Relaxed structures: I4/mmm Pt2Si(101) on P212121 GeF2(101)

7 cells of Pt2Si(101) on 2 of GeF2(101), with [1-5-1] along [010]; the film is strained by −1.6% and −4.4% in the plane and +3.7% along its normal. The learned potential PET-MAD placed the film on the substrate, for up to three pairs of terminations. DFT then relaxed up to 6 Å on each side of the interface, with the rest of the substrate held and the rest of the film rigid, and the same atoms of each slab alone.

The interface (80 F, 40 Ge, 56 Pt and 28 Si atoms), relaxed in r2SCAN+rVV10:
204
Lattice="-10.1806 0 0 -5.0903 -9.093 0 0 0 46.08" pbc="T T F"
Ge -10.174 -5.57 6.771
Ge -5.084 -5.57 6.771
F -10.648 -8.388 7.029
F -5.558 -8.388 7.029
F -9.705 -3.865 7.181
F -4.615 -3.865 7.181
Ge -7.561 -2.557 7.653
Ge -2.471 -2.557 7.653
F -8.797 -1.131 7.677
F -3.707 -1.131 7.677
F -8.774 -6.222 7.872
F -3.684 -6.222 7.872
F -11.32 -5.584 8.366
F -6.229 -5.584 8.366
Ge -10.099 -8.947 8.621
Ge -5.008 -8.947 8.621
F -6.245 -1.355 8.583
F -1.154 -1.355 8.583
F -12.316 -7.845 9.328
F -7.226 -7.845 9.328
F -8.053 -3.076 9.331
F -2.963 -3.076 9.331
Ge -12.696 -6.121 9.65
Ge -7.606 -6.121 9.65
Ge -10.176 -3.329 10.761
Ge -5.086 -3.329 10.761
F -10.652 -6.283 10.997
F -5.562 -6.283 10.997
F -9.749 -1.622 11.236
F -4.658 -1.622 11.236
Ge -7.654 -0.465 11.716
Ge -2.564 -0.465 11.716
F -13.905 -8.076 11.796
F -8.814 -8.076 11.796
F -8.985 -4.003 12.078
F -3.895 -4.003 12.078
F -11.53 -3.215 12.355
F -6.44 -3.215 12.355
F -11.376 -8.247 12.624
F -6.286 -8.247 12.624
Ge -10.22 -6.744 12.723
Ge -5.13 -6.744 12.723
F -12.254 -5.655 13.148
F -7.164 -5.655 13.148
F -8.107 -0.936 13.459
F -3.017 -0.936 13.459
Ge -7.596 -3.927 13.682
Ge -2.506 -3.927 13.682
Ge -10.141 -1.152 14.608
Ge -5.051 -1.152 14.608
F -10.652 -4.143 14.831
F -5.562 -4.143 14.831
F -14.799 -8.517 15.142
F -9.709 -8.517 15.142
Ge -12.765 -7.428 15.567
Ge -7.675 -7.428 15.567
F -8.831 -5.925 15.666
F -3.74 -5.925 15.666
F -8.985 -1.864 15.935
F -3.895 -1.864 15.935
F -6.44 -1.076 16.212
F -1.35 -1.076 16.212
F -11.376 -6.108 16.48
F -6.286 -6.108 16.48
Ge -10.22 -4.605 16.579
Ge -5.13 -4.605 16.579
F -7.164 -3.516 17.005
F -2.073 -3.516 17.005
F -13.198 -7.89 17.315
F -8.107 -7.89 17.315
Ge -7.596 -1.788 17.538
Ge -2.506 -1.788 17.538
Ge -10.141 -8.106 18.465
Ge -5.051 -8.106 18.465
F -10.653 -2.004 18.688
F -5.562 -2.004 18.688
F -9.709 -6.378 18.999
F -4.619 -6.378 18.999
Ge -12.765 -5.289 19.424
Ge -7.675 -5.289 19.424
F -8.831 -3.786 19.523
F -3.74 -3.786 19.523
F -14.076 -8.818 19.792
F -8.985 -8.818 19.792
F -11.514 -7.981 20.027
F -6.428 -8.055 20.149
F -11.36 -3.949 20.318
F -6.302 -3.945 20.347
Ge -10.192 -2.51 20.433
Ge -5.11 -2.516 20.432
F -2.105 -1.363 20.924
F -7.13 -1.232 20.946
F -13.14 -5.751 21.134
F -8.079 -5.77 21.128
Ge -12.779 -8.625 21.321
Ge -7.676 -8.761 21.369
Ge -10.029 -6.117 22.5
F -9.862 -4.362 22.817
Ge -4.92 -6.261 23.106
F -4.717 -4.46 23.235
F -15.156 -9.001 23.605
F -8.473 -6.393 23.624
Ge -2.48 -3.446 23.6
F -3.731 -1.882 23.675
Ge -7.612 -2.825 23.791
F -12.376 -8.646 23.918
F -11.13 -6.225 24.26
F -13.677 -6.482 24.404
F -1.179 -1.992 24.411
F -9.939 -8.754 24.46
F -7.308 -8.485 24.665
F -6.065 -6.243 24.705
F -6.094 -1.966 24.774
F -8.819 -1.788 24.905
F -7.673 -4.072 25.037
Ge -12.168 -7.478 25.229
Ge -10.368 -0.643 25.2
Ge -7.753 -6.869 25.341
F -2.861 -3.874 25.26
Ge -4.458 -1.181 25.307
Pt -12.002 -7.821 27.539
Pt -0.333 -0.057 27.501
Pt -8.34 -6.559 27.584
Pt -4 -1.349 27.594
Pt -11.252 -3.945 27.73
Pt -7.626 -2.651 27.739
Pt -4.71 -5.249 27.757
Si -9.796 -8.289 28.335
Si -1.783 -1.775 28.326
Si -8.338 -0.489 28.34
Si -6.148 -7.011 28.367
Si -12.7 -5.685 28.402
Si -9.076 -4.396 28.365
Si -5.44 -3.094 28.388
Pt -7.598 -8.739 29.271
Pt -14.154 -7.469 29.281
Pt -10.504 -6.163 29.28
Pt -6.914 -4.858 29.302
Pt -3.252 -3.479 29.301
Pt -9.808 -2.193 29.304
Pt -6.158 -0.881 29.281
Pt -9.799 -8.305 30.931
Pt -6.174 -7.013 30.928
Pt -12.723 -5.702 30.912
Pt -9.098 -4.404 30.923
Pt -5.465 -3.096 30.915
Pt -1.812 -1.798 30.936
Pt -8.353 -0.505 30.933
Si -7.621 -8.752 31.792
Si -14.169 -7.453 31.79
Si -10.534 -6.157 31.785
Si -6.899 -4.856 31.787
Si -3.267 -3.554 31.788
Si -9.804 -2.256 31.793
Si -6.168 -0.956 31.788
Pt -11.978 -7.902 32.654
Pt -8.342 -6.603 32.654
Pt -4.706 -5.304 32.654
Pt -11.251 -4.005 32.654
Pt -7.615 -2.706 32.654
Pt -3.979 -1.407 32.654
Pt -0.343 -0.108 32.654
Pt -7.594 -8.868 34.32
Pt -14.138 -7.569 34.32
Pt -10.502 -6.271 34.32
Pt -6.867 -4.971 34.32
Pt -3.231 -3.672 34.32
Pt -9.775 -2.373 34.32
Pt -6.139 -1.075 34.32
Si -11.947 -8.015 35.181
Si -8.311 -6.716 35.181
Si -4.675 -5.417 35.181
Si -11.22 -4.118 35.181
Si -7.584 -2.819 35.181
Si -3.948 -1.52 35.181
Si -0.312 -0.221 35.181
Pt -9.753 -8.469 36.036
Pt -6.117 -7.17 36.036
Pt -12.661 -5.871 36.036
Pt -9.025 -4.572 36.036
Pt -5.389 -3.273 36.036
Pt -1.754 -1.974 36.036
Pt -8.298 -0.675 36.036
Pt -11.952 -8.037 37.652
Pt -8.316 -6.738 37.652
Pt -4.68 -5.439 37.652
Pt -11.225 -4.14 37.652
Pt -7.589 -2.841 37.652
Pt -3.953 -1.542 37.652
Pt -0.317 -0.243 37.652
Si -9.778 -8.464 38.629
Si -6.142 -7.165 38.629
Si -12.687 -5.866 38.629
Si -9.051 -4.567 38.629
Si -5.415 -3.268 38.629
Si -1.779 -1.969 38.629
Si -8.323 -0.67 38.629
Pt -7.588 -8.906 39.254
Pt -14.133 -7.607 39.254
Pt -10.497 -6.308 39.254
Pt -6.861 -5.009 39.254
Pt -3.225 -3.71 39.254
Pt -9.77 -2.411 39.254
Pt -6.134 -1.112 39.254

The strained slab of I4/mmm Pt2Si(101) alone (56 Pt and 28 Si atoms), relaxed in r2SCAN+rVV10:
84
Lattice="-10.1806 0 0 -5.0903 -9.093 0 0 0 25.6" pbc="T T F"
Pt -11.956 -7.869 7.003
Pt -8.32 -6.57 7.003
Pt -4.684 -5.271 7.003
Pt -11.229 -3.972 7.003
Pt -7.593 -2.673 7.003
Pt -3.957 -1.374 7.003
Pt -0.321 -0.075 7.003
Si -9.763 -8.312 7.651
Si -6.127 -7.013 7.651
Si -12.672 -5.715 7.651
Si -9.036 -4.415 7.651
Si -5.4 -3.116 7.651
Si -1.764 -1.817 7.651
Si -8.309 -0.518 7.651
Pt -7.585 -8.741 8.6
Pt -14.13 -7.442 8.6
Pt -10.494 -6.143 8.6
Pt -6.858 -4.844 8.6
Pt -3.222 -3.545 8.6
Pt -9.767 -2.246 8.6
Pt -6.131 -0.947 8.6
Pt -9.787 -8.311 10.223
Pt -6.151 -7.012 10.223
Pt -12.696 -5.713 10.223
Pt -9.06 -4.414 10.223
Pt -5.424 -3.115 10.223
Pt -1.788 -1.815 10.223
Pt -8.333 -0.516 10.223
Si -7.597 -8.761 11.101
Si -14.142 -7.462 11.101
Si -10.506 -6.163 11.101
Si -6.87 -4.864 11.101
Si -3.234 -3.565 11.101
Si -9.779 -2.266 11.101
Si -6.143 -0.967 11.101
Pt -11.95 -7.909 11.968
Pt -8.314 -6.61 11.968
Pt -4.678 -5.311 11.968
Pt -11.223 -4.012 11.968
Pt -7.587 -2.713 11.968
Pt -3.951 -1.414 11.968
Pt -0.315 -0.115 11.968
Pt -7.566 -8.875 13.634
Pt -14.11 -7.576 13.634
Pt -10.474 -6.277 13.634
Pt -6.838 -4.978 13.634
Pt -3.202 -3.679 13.634
Pt -9.747 -2.38 13.634
Pt -6.111 -1.081 13.634
Si -11.919 -8.021 14.495
Si -8.283 -6.722 14.495
Si -4.647 -5.423 14.495
Si -11.191 -4.124 14.495
Si -7.555 -2.825 14.495
Si -3.919 -1.526 14.495
Si -0.283 -0.227 14.495
Pt -9.725 -8.476 15.35
Pt -6.089 -7.177 15.35
Pt -12.633 -5.878 15.35
Pt -8.997 -4.579 15.35
Pt -5.361 -3.28 15.35
Pt -1.725 -1.981 15.35
Pt -8.27 -0.682 15.35
Pt -11.924 -8.043 16.966
Pt -8.288 -6.745 16.966
Pt -4.652 -5.446 16.966
Pt -11.196 -4.146 16.966
Pt -7.561 -2.848 16.966
Pt -3.925 -1.548 16.966
Pt -0.289 -0.249 16.966
Si -9.749 -8.47 17.942
Si -6.114 -7.171 17.942
Si -12.658 -5.872 17.942
Si -9.022 -4.573 17.942
Si -5.386 -3.274 17.942
Si -1.75 -1.975 17.942
Si -8.295 -0.676 17.942
Pt -7.56 -8.912 18.568
Pt -14.105 -7.613 18.568
Pt -10.469 -6.314 18.568
Pt -6.833 -5.015 18.568
Pt -3.197 -3.716 18.568
Pt -9.742 -2.417 18.568
Pt -6.106 -1.118 18.568
